Relaxed structures from a DFT study of Cu at the (11-22)[1-100] symmetric tilt grain boundary in hcp Ru

They can include metastable forms and reference structures, such as a clean host or a free molecule. Learned potentials proposed many of the starting structures, and made any amorphous part.

A bicrystal and its third vector (CuRu175), relaxed in r2SCAN:
176
Lattice="9.3673 5.0477 -0.0018 0 10.0955 -0.0015 -0.0028 -0.0037 25.3699" pbc="T T T"
Ru 0.764 2.329 0
Ru 1.58 4.853 0.001
Ru 6.264 4.852 0.002
Ru 0.763 7.376 -0.002
Ru 5.449 7.376 0.001
Ru 1.581 9.901 0
Ru 6.264 9.9 0.001
Ru 5.447 12.424 -0.001
Ru 3.917 5.588 1.249
Ru 8.599 5.588 1.249
Ru 3.114 8.112 1.248
Ru 3.917 10.636 1.248
Ru 8.601 10.636 1.248
Ru 3.11 3.063 1.25
Ru 7.794 8.113 1.25
Ru 7.795 13.158 1.251
Ru 1.581 1.25 2.324
Ru 0.762 3.775 2.324
Ru 5.446 3.774 2.326
Ru 1.583 6.297 2.323
Ru 6.266 6.297 2.325
Ru 0.763 8.822 2.323
Ru 5.446 8.822 2.323
Ru 6.265 11.344 2.323
Ru 3.119 4.498 3.506
Ru 7.804 4.496 3.506
Ru 3.908 7.022 3.508
Ru 8.593 7.02 3.505
Ru 3.119 9.542 3.507
Ru 7.804 9.544 3.506
Ru 3.909 12.068 3.503
Ru 8.591 12.069 3.507
Ru 1.563 2.687 4.624
Ru 0.782 5.217 4.62
Ru 5.463 5.217 4.621
Ru 1.563 7.743 4.619
Ru 6.244 7.739 4.622
Ru 0.784 10.264 4.622
Ru 5.466 10.263 4.622
Ru 6.248 12.788 4.623
Ru 3.907 3.43 5.788
Ru 3.122 5.949 5.789
Ru 7.805 5.952 5.784
Ru 3.906 8.479 5.781
Ru 8.59 8.478 5.786
Ru 3.123 11.007 5.781
Ru 7.805 11.002 5.785
Ru 8.591 13.527 5.781
Ru 0.775 1.62 6.897
Ru 1.562 4.141 6.903
Ru 6.249 4.138 6.905
Ru 0.781 6.667 6.907
Ru 5.467 6.663 6.908
Ru 1.564 9.192 6.923
Ru 6.251 9.189 6.906
Ru 5.463 11.714 6.905
Ru 3.124 2.349 8.068
Ru 3.904 4.878 8.065
Ru 8.589 4.878 8.069
Ru 3.126 7.404 8.065
Ru 7.808 7.402 8.06
Ru 3.904 9.928 8.063
Ru 8.588 9.924 8.059
Ru 7.805 12.441 8.07
Ru 0.785 3.087 9.188
Ru 5.465 3.079 9.187
Ru 1.568 5.597 9.187
Ru 6.272 5.6 9.194
Ru 0.777 8.125 9.188
Ru 5.461 8.122 9.184
Ru 1.572 10.645 9.165
Ru 6.237 10.646 9.198
Ru 8.585 6.303 10.347
Ru 3.926 11.369 10.344
Ru 3.1 3.823 10.354
Ru 3.919 6.316 10.358
Ru 3.105 8.838 10.367
Ru 7.792 8.834 10.362
Ru 8.61 11.356 10.373
Ru 7.792 13.882 10.362
Cu 1.57 1.969 11.403
Ru 0.772 4.502 11.422
Ru 5.453 4.508 11.443
Ru 1.568 7.033 11.437
Ru 6.26 7.036 11.442
Ru 5.449 9.549 11.438
Ru 6.256 12.077 11.439
Ru 0.791 9.563 11.462
Ru 3.917 2.706 12.693
Ru 3.103 5.236 12.673
Ru 7.782 5.233 12.682
Ru 8.62 7.747 12.691
Ru 3.914 7.761 12.689
Ru 3.103 10.29 12.682
Ru 7.781 10.281 12.693
Ru 8.599 12.809 12.682
Ru 1.558 1.972 13.924
Ru 0.766 4.499 13.929
Ru 5.452 4.498 13.933
Ru 1.57 7.023 13.936
Ru 6.258 7.029 13.929
Ru 0.761 9.538 13.937
Ru 5.44 9.547 13.932
Ru 6.247 12.073 13.935
Ru 3.096 3.787 15
Ru 3.918 6.308 15.005
Ru 8.597 6.313 15.006
Ru 3.101 8.831 15.01
Ru 7.781 8.843 15.007
Ru 3.919 11.363 15.005
Ru 8.6 11.359 15.005
Ru 7.781 13.883 15.01
Ru 0.777 3.068 16.177
Ru 5.453 3.068 16.191
Ru 1.562 5.592 16.187
Ru 6.245 5.59 16.188
Ru 0.773 8.114 16.19
Ru 5.454 8.114 16.188
Ru 1.562 10.648 16.168
Ru 6.244 10.64 16.188
Ru 3.118 2.349 17.302
Ru 3.897 4.871 17.302
Ru 8.581 4.872 17.306
Ru 3.118 7.397 17.302
Ru 7.802 7.393 17.305
Ru 3.897 9.92 17.305
Ru 8.584 9.91 17.296
Ru 7.802 12.445 17.306
Ru 0.775 1.607 18.461
Ru 1.558 4.132 18.466
Ru 6.243 4.133 18.469
Ru 0.775 6.657 18.466
Ru 5.458 6.656 18.466
Ru 1.56 9.183 18.468
Ru 6.242 9.18 18.466
Ru 5.459 11.704 18.467
Ru 3.901 3.423 19.586
Ru 3.116 5.946 19.587
Ru 7.8 5.947 19.585
Ru 3.901 8.47 19.584
Ru 8.585 8.47 19.586
Ru 3.116 10.995 19.584
Ru 7.8 10.993 19.584
Ru 8.584 13.518 19.585
Ru 1.557 2.685 20.748
Ru 0.776 5.208 20.747
Ru 5.46 5.208 20.748
Ru 1.557 7.733 20.749
Ru 6.241 7.732 20.749
Ru 0.776 10.255 20.746
Ru 5.459 10.256 20.749
Ru 6.241 12.779 20.75
Ru 3.114 4.488 21.864
Ru 7.798 4.489 21.866
Ru 3.903 7.012 21.865
Ru 8.586 7.012 21.864
Ru 3.115 9.537 21.865
Ru 7.798 9.537 21.865
Ru 3.902 12.06 21.863
Ru 8.586 12.06 21.864
Ru 1.576 1.242 23.047
Ru 0.757 3.765 23.046
Ru 5.44 3.767 23.048
Ru 1.577 6.29 23.046
Ru 6.26 6.29 23.047
Ru 0.757 8.814 23.047
Ru 5.441 8.813 23.046
Ru 6.26 11.338 23.047
Ru 3.107 3.057 24.121
Ru 3.91 5.581 24.122
Ru 8.594 5.58 24.122
Ru 3.105 8.104 24.121
Ru 7.79 8.105 24.121
Ru 3.911 10.628 24.119
Ru 8.594 10.628 24.12
Ru 7.789 13.151 24.121

A bicrystal and its third vector (CuRu43), relaxed in r2SCAN:
44
Lattice="4.6836 0 -0.0005 0 5.0477 -0.0062 -0.0029 -0.0313 25.3375" pbc="T T T"
Ru 0.766 2.333 -0.001
Ru 1.58 4.858 0.002
Ru 3.916 0.544 1.249
Ru 3.111 3.067 1.251
Ru 1.581 1.254 2.325
Ru 0.763 3.779 2.324
Ru 3.908 1.978 3.509
Ru 3.121 4.499 3.507
Ru 0.782 0.175 4.623
Ru 1.562 2.697 4.623
Ru 3.122 0.908 5.785
Ru 3.906 3.435 5.783
Ru 0.78 1.626 6.903
Ru 1.563 4.149 6.921
Ru 3.126 2.347 8.064
Ru 3.909 4.882 8.054
Ru 1.577 0.553 9.186
Ru 0.787 3.099 9.2
Ru 3.906 1.259 10.348
Ru 3.113 3.811 10.333
Cu 1.576 1.973 11.4
Ru 0.769 4.517 11.428
Ru 3.095 0.135 12.665
Ru 3.931 2.646 12.666
Ru 1.561 1.923 13.908
Ru 0.758 4.433 13.902
Ru 3.916 1.211 14.971
Ru 3.096 3.739 14.984
Ru 1.56 0.502 16.144
Ru 0.772 3.014 16.153
Ru 3.118 2.3 17.276
Ru 3.898 4.811 17.267
Ru 0.777 1.555 18.43
Ru 1.558 4.084 18.437
Ru 3.117 0.846 19.556
Ru 3.903 3.369 19.552
Ru 0.775 0.106 20.713
Ru 1.557 2.631 20.717
Ru 3.903 1.911 21.832
Ru 3.117 4.436 21.833
Ru 1.575 1.191 23.014
Ru 0.758 3.713 23.015
Ru 3.912 0.48 24.088
Ru 3.106 3.005 24.089
